Relaxed crystal structures

Pb5Zr2Ti3O15 (Cm), relaxed in r2SCAN:
{"group": "Cm", "cell": {"a": 10.225, "b": 5.633, "c": 12.034, "beta": 102.93}, "sites": [["Pb", "2a", 0.9, 0, 0.2], ["Pb", "2a", 0.2987, 0, 0.3934], ["Pb", "2a", 0.6939, 0, 0.6069], ["Pb", "2a", 0.1001, 0, 0.792], ["Pb", "2a", 0.5016, 0, -0.0092], ["Zr", "2a", 0.1787, 0, 0.0881], ["Zr", "2a", 0.9727, 0, 0.4905], ["Ti", "2a", 0.5769, 0, 0.2875], ["Ti", "2a", 0.3702, 0, 0.688], ["Ti", "2a", 0.7838, 0, 0.89], ["O", "2a", 0.3574, 0, 0.1837], ["O", "2a", 0.7462, 0, 0.3715], ["O", "2a", 0.1505, 0, 0.5912], ["O", "2a", 0.5368, 0, 0.7708], ["O", "2a", 0.9491, 0, 0.9755], ["O", "4b", 0.092, 0.2553, 0.1763], ["O", "4b", 0.4954, 0.2419, 0.3724], ["O", "4b", 0.8848, 0.2567, 0.5767], ["O", "4b", 0.2928, 0.2529, 0.7768], ["O", "4b", 0.6952, 0.2374, 0.9691]]}

PbTi2SnO6 (P4mm), relaxed in r2SCAN:
{"group": "P4mm", "cell": {"a": 5.399, "c": 4.587}, "sites": [["Pb", "1a", 0, 0, 0], ["Sn", "1b", 0.5, 0.5, 0.9448], ["Ti", "2c", 0.5, 0, 0.5378], ["O", "2c", 0.5, 0, 0.1628], ["O", "4d", 0.2522, 0.2522, 0.6548]]}
